Relaxed structures from a DFT study of a Si vacancy near the interface of Si3N4 on Si(001)

They can include metastable forms and reference structures, such as a clean host or a free molecule. Learned potentials proposed many of the starting structures, and made any amorphous part.

A periodic cell (H18N72Si162, charge +2), relaxed in r2SCAN:
252
Lattice="11.5491 0 0 0 11.5491 0 0.5542 0.4135 28.1478" pbc="T T T"
N 8.547 0.957 0.118
N 11.3 4.911 0.092
Si 6.582 8.972 0.054
N 6.604 10.672 0.204
H 11.552 5.86 0.346
N 3.906 3.858 0.521
N 4.128 0.218 0.619
Si 9.919 0.126 0.946
Si 9.758 4.451 0.859
Si 9.752 8.348 0.947
Si 2.327 3.359 1.229
Si 5.533 3.776 1.196
Si 2.836 7.658 1.275
Si 2.527 11.463 1.272
Si 9.131 2.142 1.47
Si 5.221 7.812 1.516
Si 5.61 11.401 1.473
Si 2.12 5.617 2.332
Si 9.719 6.246 2.334
Si 5.876 5.782 2.473
Si 5.83 1.917 2.59
Si 2.213 9.538 2.558
Si 9.697 9.977 2.565
Si 1.984 1.626 2.898
Si 5.714 9.625 2.936
Si 7.901 2.096 3.623
Si 0.169 6.015 3.628
Si 7.85 6.012 3.753
Si 0.195 9.803 3.763
Si 3.965 5.729 3.868
Si 3.989 1.875 4.05
Si 7.823 9.787 3.956
Si 3.853 9.678 4.238
Si 0.443 0.28 4.982
Si 7.933 4.022 5.036
Si 7.95 0.245 5.153
Si 0.199 4.288 5.242
Si 7.859 7.834 5.239
Si 0.189 7.867 5.169
Si 4.055 3.884 5.275
Si 3.974 7.64 5.315
Si 4.087 11.623 5.493
Si 9.963 0.264 6.407
Si 6.042 3.976 6.521
Si 9.802 4.03 6.489
Si 9.822 7.847 6.538
Si 2.105 3.983 6.57
Si 2.051 7.79 6.611
Si 5.947 7.795 6.6
Si 2.097 0.174 6.667
Si 6.099 0.154 6.658
Si 9.882 9.826 7.843
Si 9.858 2.127 7.879
Si 5.99 5.879 7.935
Si 9.827 5.949 7.929
Si 6.012 9.729 7.949
Si 2.067 2.11 7.988
Si 6.012 2.109 7.956
Si 2.066 5.905 7.978
Si 2.096 9.731 7.953
Si 4.045 2.128 9.282
Si 7.946 2.123 9.286
Si 11.71 2.13 9.337
Si 4.043 5.916 9.278
Si 7.9 5.919 9.301
Si 11.717 5.9 9.335
Si 0.188 9.738 9.313
Si 4.056 9.757 9.28
Si 7.948 9.753 9.274
Si 4.037 0.161 10.582
Si 7.919 0.167 10.582
Si 11.733 0.156 10.612
Si 4.023 4.039 10.676
Si 7.911 4.038 10.698
Si 11.732 4.034 10.741
Si 4.037 7.829 10.672
Si 7.919 7.825 10.69
Si 11.74 7.811 10.722
Si 2.122 0.188 11.943
Si 5.973 0.206 11.905
Si 5.942 4.065 12.03
Si 9.817 11.655 11.957
Si 2.132 4.062 12.089
Si 9.815 4.051 12.089
Si 2.139 7.819 12.097
Si 5.953 7.824 12.064
Si 9.815 7.771 12.094
Si 9.82 2.04 13.264
Si 2.159 2.086 13.343
Si 5.899 2.109 13.302
Si 9.809 9.746 13.348
Si 2.086 9.841 13.318
Si 5.994 9.856 13.262
Si 5.909 5.908 13.533
Si 2.155 5.923 13.585
Si 9.818 5.906 13.583
Si 7.865 2.005 14.526
Si 11.743 2.014 14.589
Si 4.06 10.009 14.562
Si 7.875 9.726 14.675
Si 11.721 9.769 14.711
Si 4.039 2.181 14.78
Si 7.826 5.838 14.913
Si 11.778 5.922 14.979
Si 4.045 5.925 15.094
Si 7.856 11.71 15.925
Si 4.13 8.214 15.971
Si 11.65 11.72 16.018
Si 4.023 0.27 16.118
Si 7.872 3.733 16.071
Si 11.728 3.788 16.087
Si 7.78 7.857 16.147
Si 11.846 7.974 16.249
Si 4.004 3.802 16.557
H 9.618 9.788 17.129
Si 9.692 0.679 17.283
Si 9.807 3.155 17.274
Si 9.745 8.301 17.317
Si 2.368 8.68 17.401
Si 6.032 11.696 17.393
Si 1.998 11.788 17.401
Si 5.914 8.523 17.469
Si 6.171 3.216 17.641
Si 1.815 3.315 17.729
N 6.078 10.126 18.182
N 2.112 10.248 18.262
N 6.273 1.547 18.462
N 1.636 1.645 18.48
N 2.78 7.438 18.557
N 5.665 7.37 18.745
H 6.386 6.655 18.799
N 9.816 4.006 18.861
N 6.648 4.34 18.938
N 1.346 4.533 18.938
H 11.588 7.186 18.907
H 6.8 10.09 18.912
N 4.024 5.099 19.449
Si 4.189 6.832 19.415
Si 9.933 11.172 19.41
Si 1.36 7.335 19.545
N 11.132 9.902 19.455
Si 8.233 4.08 19.649
Si 9.817 8.735 19.627
Si 11.338 4.262 19.754
Si 1.249 10.155 19.798
Si 0.794 1.378 20.052
N 8.748 10.104 20.142
N 10.68 0.886 20.232
Si 6.422 1.692 20.222
Si 5.379 4.308 20.196
Si 2.476 4.891 20.27
H 10.059 1.674 20.387
N 7.832 2.631 20.597
N 1.638 8.737 20.558
N 5.115 2.713 20.718
N 0.513 2.94 20.658
N 1.754 6.335 20.824
N 1.603 11.543 20.814
H 4.031 10.23 20.912
N 9.3 7.794 21.01
N 8.392 5.07 21.062
H 6.122 8.669 21.114
N 4.171 7.171 21.197
N 10.95 5.079 21.273
N 6.014 0.583 21.539
Si 2.593 7.726 21.527
H 6.498 5.819 21.612
Si 8.353 9.253 21.623
N 5.785 5.103 21.685
Si 9.589 6.169 21.672
N 3.087 4.372 21.829
N 6.632 9.243 21.785
N 4.009 10.404 21.918
Si 11.246 3.492 22.04
Si 8.289 3.611 21.967
Si 4.899 1.81 22.178
Si 4.281 5.698 22.232
Si 2.664 11.476 22.235
Si 5.717 10.602 22.328
N 3.185 1.575 22.387
N 9.771 2.798 22.377
H 11.586 8.739 22.449
Si 2.495 3.1 22.841
H 11.018 11.571 22.832
N 11.301 7.983 23.062
N 2.425 8.072 23.116
N 0.806 3.012 23.218
N 8.96 9.582 23.278
N 9.251 6.449 23.408
N 7.96 3.831 23.679
Si 9.805 8.11 23.83
N 2.102 10.829 23.816
N 10.894 11.544 23.844
N 8.216 0.967 23.896
N 5.439 2.049 23.858
Si 9.081 2.445 23.887
N 4.188 5.929 23.948
Si 1.108 7.419 23.912
N 1.34 5.774 24.072
N 6.061 10.862 24.055
Si 9.237 11.126 24.231
H 4.46 7.942 24.273
Si 2.676 9.235 24.317
N 3.047 3.512 24.398
Si 8.327 5.363 24.43
Si 6.596 0.919 24.499
H 0.558 5.26 24.455
N 4.311 8.839 24.729
Si 11.962 2.71 24.837
Si 2.787 5.186 24.761
Si 0.809 11.515 24.782
N 6.979 6.322 24.889
N 10.242 2.514 25.073
Si 4.433 2.792 25.088
Si 5.447 5.632 25.063
N 1.423 8.388 25.323
Si 5.568 9.794 25.312
N 1.265 1.459 25.561
N 10.083 8.423 25.56
N 5.195 4.127 25.841
N 11.93 4.072 25.879
N 9.048 4.903 25.96
N 8.874 10.943 25.977
N 11.92 10.653 26.146
Si 10.278 3.783 26.182
Si 11.676 8.973 26.241
N 6.618 1.088 26.284
N 3.911 1.715 26.339
N 7 8.883 26.289
Si 6.727 7.112 26.444
Si 8.839 9.283 26.377
N 2.764 5.308 26.517
N 5.167 6.499 26.631
N 4.806 10.591 26.584
Si 5.039 0.656 27.048
Si 2.287 1.672 26.953
H 4.052 10.075 27.017
Si 4.379 5.04 27.122
Si 8.036 0.476 27.172
Si 1.376 4.517 27.166
H 6.995 3.247 27.391
H 10.23 3.29 27.558
Si 8.459 5.098 27.597
N 7.774 6.639 27.672
Si 12.084 10.937 27.81
N 1.992 3.111 27.962
N 7.208 4.005 28.034
H 8.438 7.337 27.988
H 2.999 8.272 27.999
N 11.647 9.14 28.016
N 2.058 11.815 28.001
N 8.868 9.022 28.083

A periodic cell (H18N72Si162, charge +2), relaxed in r2SCAN:
252
Lattice="11.5491 0 0 0 11.5491 0 0.5542 0.4135 28.1478" pbc="T T T"
Si 6.591 9.004 0.043
N 8.639 0.921 0.097
N 11.461 4.656 0.235
N 6.636 10.707 0.187
N 4.16 0.225 0.573
H 0.344 5.475 0.647
N 4.031 3.966 0.664
Si 10.018 0.09 0.9
Si 9.834 4.415 0.891
Si 9.773 8.336 0.934
Si 2.515 11.428 1.071
Si 5.714 3.862 1.224
Si 1.431 1.993 1.32
Si 2.867 7.78 1.37
Si 9.18 2.11 1.474
Si 5.643 11.463 1.453
Si 5.251 7.891 1.555
Si 2.858 3.715 1.999
Si 9.815 6.249 2.341
Si 5.963 5.888 2.532
Si 9.722 9.996 2.55
Si 5.965 1.99 2.578
Si 2.189 9.7 2.607
Si 2.259 5.897 2.683
Si 5.737 9.723 2.949
Si 8.008 2.119 3.66
Si 4.008 2.357 3.799
Si 0.176 6.012 3.787
Si 7.944 6.081 3.783
Si 0.162 9.951 3.832
Si 7.845 9.862 3.959
Si 4.139 6.021 4.069
Si 3.861 9.908 4.225
Si 7.996 4.078 5.063
Si 7.895 0.3 5.198
Si 0.173 0.368 5.224
Si 0.215 4.002 5.153
Si 0.183 7.951 5.205
Si 3.881 0.431 5.273
Si 7.897 7.919 5.259
Si 4.119 4.102 5.365
Si 4.022 7.929 5.426
Si 5.926 0.34 6.543
Si 9.858 4.07 6.516
Si 9.805 0.266 6.587
Si 2.099 4.07 6.574
Si 6.108 4.085 6.569
Si 2.048 7.902 6.647
Si 9.829 7.924 6.592
Si 2.019 0.305 6.666
Si 6 7.95 6.656
Si 9.81 2.199 7.948
Si 9.831 5.988 7.938
Si 5.959 9.915 7.926
Si 2.067 2.213 8.014
Si 5.998 2.205 7.97
Si 2.07 5.98 7.976
Si 6.007 6 7.96
Si 2.079 9.849 7.966
Si 9.816 9.849 7.958
Si 4.037 2.2 9.304
Si 7.91 2.195 9.335
Si 4.039 5.99 9.283
Si 7.909 6.002 9.323
Si 11.723 5.977 9.342
Si 4.031 9.838 9.294
Si 11.728 9.823 9.348
Si 7.871 9.857 9.315
Si 11.7 2.203 9.359
Si 4.031 0.232 10.603
Si 7.903 0.246 10.634
Si 11.727 0.233 10.643
Si 4.016 4.112 10.688
Si 7.884 4.116 10.723
Si 4.028 7.896 10.681
Si 7.871 7.9 10.709
Si 11.734 7.877 10.734
Si 11.723 4.108 10.753
Si 5.955 0.259 11.938
Si 2.117 0.243 11.964
Si 9.812 11.716 11.985
Si 2.123 4.116 12.099
Si 5.923 4.122 12.054
Si 9.802 4.11 12.097
Si 9.795 7.841 12.089
Si 2.129 7.871 12.107
Si 5.926 7.871 12.09
Si 9.812 2.1 13.28
Si 5.885 2.16 13.323
Si 2.081 9.886 13.328
Si 5.982 9.9 13.283
Si 2.152 2.138 13.356
Si 9.803 9.795 13.363
Si 2.147 5.969 13.595
Si 5.887 5.952 13.557
Si 9.8 5.965 13.581
Si 7.856 2.043 14.537
Si 11.736 2.047 14.599
Si 4.05 10.035 14.577
Si 7.867 9.759 14.683
Si 11.717 9.797 14.718
Si 4.027 2.212 14.796
Si 7.813 5.874 14.919
Si 11.764 5.955 14.977
Si 4.029 5.951 15.112
Si 7.851 11.738 15.929
Si 4.125 8.234 15.98
Si 11.648 11.743 16.023
Si 4.013 0.292 16.125
Si 7.863 3.766 16.08
Si 11.721 3.818 16.092
Si 7.77 7.887 16.152
Si 11.846 7.994 16.25
Si 3.994 3.824 16.569
H 9.617 9.805 17.142
Si 9.688 0.693 17.288
Si 9.799 3.169 17.269
Si 9.742 8.314 17.308
Si 2.367 8.679 17.408
Si 6.024 11.707 17.387
Si 1.997 11.79 17.405
Si 5.906 8.537 17.479
Si 6.16 3.231 17.642
Si 1.811 3.321 17.726
N 6.071 10.143 18.188
N 2.114 10.246 18.266
N 1.633 1.649 18.48
N 6.265 1.559 18.453
N 2.78 7.435 18.568
H 6.397 6.684 18.828
N 5.658 7.378 18.754
N 9.809 4.006 18.863
N 6.639 4.34 18.95
N 1.345 4.534 18.939
H 11.584 7.18 18.91
H 6.805 10.11 18.907
Si 4.189 6.82 19.423
Si 9.932 11.163 19.408
N 4.022 5.087 19.459
Si 1.357 7.323 19.548
N 11.133 9.892 19.452
Si 8.225 4.066 19.645
Si 9.822 8.722 19.613
Si 11.335 4.257 19.745
Si 1.248 10.14 19.796
Si 0.792 1.371 20.044
N 8.751 10.087 20.137
N 10.68 0.87 20.244
Si 6.415 1.681 20.209
Si 5.375 4.297 20.209
Si 2.473 4.876 20.277
H 10.059 1.659 20.391
N 7.827 2.614 20.592
N 0.509 2.933 20.647
N 1.631 8.725 20.574
N 5.107 2.697 20.715
N 1.75 6.318 20.825
N 1.603 11.533 20.801
H 4.043 10.204 20.873
N 9.304 7.77 20.991
N 8.379 5.051 21.059
H 6.115 8.645 21.081
N 4.175 7.142 21.212
N 10.944 5.072 21.262
N 6.007 0.556 21.515
Si 2.596 7.698 21.524
H 6.485 5.799 21.638
Si 8.346 9.215 21.6
N 5.778 5.077 21.71
Si 9.578 6.146 21.653
N 3.079 4.351 21.843
N 6.626 9.211 21.758
N 4.012 10.363 21.882
Si 11.245 3.49 22.027
Si 8.281 3.593 21.962
Si 4.899 1.783 22.163
Si 2.668 11.434 22.204
Si 4.273 5.67 22.264
Si 5.715 10.572 22.298
N 3.188 1.533 22.392
N 9.773 2.789 22.361
H 11.599 8.636 22.421
H 10.937 11.561 22.707
Si 2.497 3.064 22.842
N 11.307 7.919 23.077
N 2.438 7.97 23.126
N 0.804 3.01 23.203
N 8.936 9.519 23.264
N 9.222 6.418 23.379
N 7.963 3.793 23.681
N 2.08 10.719 23.745
N 10.849 11.487 23.721
N 8.217 0.922 23.84
N 5.472 2.039 23.826
Si 9.791 8.055 23.809
Si 9.081 2.402 23.857
Si 1.113 7.341 23.923
N 4.193 5.862 23.998
N 6.055 10.831 24.032
N 1.346 5.707 24.16
Si 9.215 11.07 24.176
H 4.462 7.88 24.317
Si 2.677 9.161 24.298
N 3.061 3.448 24.405
Si 8.336 5.329 24.421
Si 6.609 0.889 24.46
H 0.572 5.202 24.573
Si 0.745 11.384 24.646
N 4.317 8.801 24.725
Si 11.951 2.628 24.797
Si 2.799 5.103 24.821
N 6.985 6.261 24.924
N 10.234 2.445 25.055
Si 4.468 2.748 25.069
Si 5.457 5.565 25.112
N 1.431 8.324 25.323
Si 5.59 9.748 25.292
N 1.27 1.313 25.362
N 10.056 8.338 25.543
N 11.953 3.95 25.903
N 5.209 4.057 25.9
N 9.124 4.903 25.925
N 8.878 10.899 25.932
N 11.816 10.575 26.037
N 6.672 1.074 26.247
N 3.952 1.581 26.227
Si 10.288 3.716 26.163
Si 11.645 8.89 26.192
N 7.012 8.845 26.279
Si 8.839 9.241 26.358
Si 6.737 7.072 26.467
N 2.791 5.122 26.605
N 4.891 10.528 26.609
Si 2.316 1.385 26.698
N 5.175 6.446 26.664
Si 5.117 0.61 27.011
H 4.047 10.09 26.953
Si 8.096 0.458 27.136
Si 1.427 4.278 27.209
Si 4.414 4.982 27.205
H 7.127 3.237 27.448
H 10.165 3.245 27.536
Si 8.577 5.13 27.569
N 7.827 6.636 27.674
Si 0.555 10.822 27.695
N 2.17 11.511 27.737
N 1.877 2.692 27.776
N 7.323 4.053 28.02
H 8.438 7.371 28.013
N 11.646 9.084 27.963
H 2.969 8.242 28.1
N 8.879 9.036 28.076

A periodic cell (H18N72Si162, charge +2), relaxed in r2SCAN:
252
Lattice="11.5491 0 0 0 11.5491 0 0.5542 0.4135 28.1478" pbc="T T T"
Si 6.564 8.962 0.032
N 11.374 4.999 0.102
N 6.565 10.655 0.15
H 0.112 5.95 0.306
N 3.948 3.869 0.526
N 4.139 0.237 0.602
Si 9.785 0.318 0.798
Si 9.857 4.604 0.921
Si 9.728 8.456 0.951
Si 2.371 3.381 1.227
Si 5.573 3.808 1.22
Si 2.838 7.685 1.29
Si 2.538 11.485 1.256
Si 5.631 11.408 1.432
Si 5.222 7.835 1.529
Si 9.575 2.378 1.94
Si 2.136 5.643 2.345
Si 9.748 6.395 2.37
Si 5.878 5.814 2.495
Si 9.669 10.154 2.509
Si 5.919 1.926 2.568
Si 2.208 9.575 2.56
Si 2.043 1.664 2.88
Si 5.723 9.664 2.931
Si 0.191 6.074 3.648
Si 7.964 2.173 3.735
Si 0.164 9.861 3.727
Si 7.862 6.063 3.762
Si 3.972 5.768 3.888
Si 7.836 9.845 3.945
Si 4.056 1.91 4.045
Si 3.857 9.718 4.232
Si 0.432 0.273 5.031
Si 7.928 4.106 5.104
Si 7.961 0.27 5.201
Si 0.19 4.297 5.213
Si 0.192 7.931 5.166
Si 7.867 7.892 5.239
Si 4.062 3.917 5.284
Si 3.98 7.686 5.322
Si 4.095 0.108 5.495
Si 9.968 0.286 6.451
Si 9.819 4.074 6.515
Si 9.828 7.886 6.542
Si 2.096 4.013 6.558
Si 6.029 4.028 6.556
Si 2.053 7.839 6.612
Si 5.955 7.841 6.604
Si 2.114 0.209 6.683
Si 6.096 0.193 6.68
Si 9.862 2.164 7.898
Si 9.836 5.99 7.942
Si 9.887 9.846 7.87
Si 2.069 2.15 7.993
Si 6.013 2.149 7.974
Si 2.068 5.938 7.966
Si 5.989 5.931 7.954
Si 2.106 9.764 7.969
Si 6.016 9.765 7.965
Si 4.044 2.162 9.291
Si 7.949 2.154 9.3
Si 11.717 2.161 9.349
Si 11.728 5.934 9.34
Si 4.037 5.955 9.283
Si 7.906 5.953 9.31
Si 0.199 9.766 9.33
Si 4.063 9.788 9.296
Si 7.951 9.781 9.292
Si 4.04 0.194 10.591
Si 7.922 0.196 10.594
Si 11.739 0.185 10.623
Si 4.025 4.073 10.68
Si 7.915 4.069 10.707
Si 11.74 4.066 10.747
Si 11.751 7.837 10.734
Si 4.039 7.858 10.684
Si 7.923 7.852 10.705
Si 5.975 0.231 11.914
Si 2.127 0.213 11.954
Si 5.944 4.09 12.035
Si 9.822 11.678 11.966
Si 2.137 4.088 12.096
Si 9.821 4.076 12.094
Si 2.145 7.843 12.111
Si 5.955 7.844 12.074
Si 9.823 7.793 12.102
Si 5.902 2.133 13.307
Si 9.826 2.064 13.269
Si 2.091 9.864 13.326
Si 5.997 9.877 13.267
Si 2.163 2.11 13.35
Si 9.815 9.767 13.353
Si 5.912 5.927 13.541
Si 2.161 5.943 13.595
Si 9.824 5.926 13.59
Si 7.869 2.024 14.529
Si 11.747 2.03 14.595
Si 4.064 10.024 14.57
Si 7.878 9.74 14.677
Si 11.727 9.784 14.715
Si 4.042 2.199 14.788
Si 7.83 5.853 14.917
Si 11.784 5.934 14.985
Si 4.05 5.938 15.104
Si 7.861 11.723 15.921
Si 4.135 8.226 15.975
Si 11.653 11.733 16.02
Si 4.026 0.284 16.121
Si 7.878 3.748 16.076
Si 11.731 3.8 16.096
Si 7.784 7.87 16.147
Si 11.853 7.985 16.248
Si 4.009 3.814 16.568
H 9.624 9.794 17.128
Si 9.694 0.685 17.285
Si 9.809 3.162 17.281
Si 9.752 8.306 17.311
Si 2.372 8.685 17.403
Si 6.038 11.705 17.392
Si 2.002 11.794 17.405
Si 5.919 8.532 17.473
Si 6.179 3.224 17.645
Si 1.818 3.318 17.736
N 6.086 10.137 18.18
N 2.115 10.253 18.261
N 1.637 1.648 18.482
N 6.285 1.555 18.456
N 2.782 7.44 18.556
N 5.666 7.38 18.748
H 6.395 6.673 18.817
N 9.817 4.003 18.871
N 6.656 4.341 18.945
N 1.348 4.531 18.944
H 11.593 7.186 18.903
H 6.806 10.102 18.912
N 4.027 5.102 19.447
Si 4.191 6.835 19.418
N 11.135 9.896 19.447
Si 9.933 11.162 19.406
Si 1.363 7.336 19.546
Si 9.825 8.722 19.62
Si 8.235 4.073 19.664
Si 11.341 4.257 19.762
Si 1.249 10.153 19.797
Si 0.791 1.375 20.054
N 8.751 10.087 20.128
N 10.676 0.88 20.226
Si 6.423 1.69 20.22
Si 5.38 4.306 20.196
Si 2.48 4.894 20.273
H 10.054 1.665 20.39
N 7.832 2.624 20.608
N 1.641 8.737 20.558
N 5.112 2.709 20.705
N 0.514 2.933 20.664
N 1.754 6.335 20.824
N 1.597 11.54 20.811
H 4.01 10.233 20.891
N 9.301 7.772 20.994
N 8.395 5.056 21.078
H 6.122 8.658 21.073
N 4.17 7.172 21.199
N 10.955 5.073 21.276
N 6.001 0.57 21.518
Si 2.591 7.726 21.532
H 6.513 5.803 21.618
Si 8.35 9.227 21.603
N 5.788 5.099 21.684
Si 9.594 6.156 21.679
N 3.092 4.374 21.828
N 6.626 9.227 21.753
N 3.996 10.395 21.9
Si 11.248 3.489 22.047
Si 8.294 3.598 21.985
Si 4.889 1.801 22.16
Si 4.289 5.7 22.232
Si 2.658 11.474 22.231
Si 5.707 10.581 22.302
N 3.175 1.575 22.373
N 9.778 2.786 22.384
H 11.592 8.735 22.459
Si 2.498 3.102 22.84
H 11.022 11.574 22.807
N 11.306 7.966 23.055
N 2.419 8.067 23.122
N 0.812 3.028 23.226
N 8.963 9.551 23.244
N 9.264 6.428 23.416
N 7.976 3.816 23.701
N 5.435 2.037 23.832
Si 9.811 8.088 23.824
N 2.099 10.832 23.811
N 10.89 11.532 23.818
N 8.216 0.95 23.868
Si 9.092 2.424 23.897
N 4.207 5.931 23.947
Si 1.106 7.417 23.926
N 6.05 10.834 24.023
N 1.348 5.774 24.098
Si 9.228 11.093 24.182
H 4.441 7.923 24.271
Si 2.668 9.238 24.317
N 3.062 3.513 24.391
Si 6.586 0.894 24.457
H 0.574 5.263 24.505
Si 8.358 5.34 24.461
N 4.299 8.823 24.723
Si 11.968 2.726 24.845
Si 2.808 5.186 24.761
Si 0.8 11.526 24.77
N 7.007 6.301 24.908
N 10.255 2.508 25.079
Si 4.447 2.785 25.076
Si 5.47 5.619 25.059
N 1.411 8.408 25.328
Si 5.554 9.78 25.297
N 1.273 1.469 25.552
N 10.091 8.394 25.556
N 5.215 4.114 25.831
N 11.93 4.067 25.914
N 8.823 10.861 25.882
N 9.083 4.892 26.001
N 11.898 10.683 26.14
N 6.588 1.034 26.221
Si 10.283 3.737 26.232
Si 11.665 9.004 26.246
N 3.911 1.719 26.329
N 6.982 8.851 26.293
Si 8.823 9.236 26.351
N 2.79 5.303 26.513
Si 6.738 7.083 26.459
N 5.178 6.483 26.631
N 4.774 10.58 26.561
Si 2.292 1.692 26.947
Si 5.034 0.643 27.019
H 4.019 10.059 26.987
Si 8.009 0.401 27.058
Si 4.406 5.019 27.114
Si 1.398 4.539 27.173
H 10.216 3.283 27.621
Si 8.52 5.104 27.644
N 7.779 6.619 27.702
Si 12.046 11.009 27.806
H 7.47 3.036 27.868
N 9.096 1.306 27.962
N 2.01 3.135 27.974
H 8.415 7.338 28.036
H 2.997 8.287 28.013
N 11.627 9.207 28.024
N 2.048 11.847 28.004
N 7.307 4.005 28.127
N 8.853 9.023 28.066
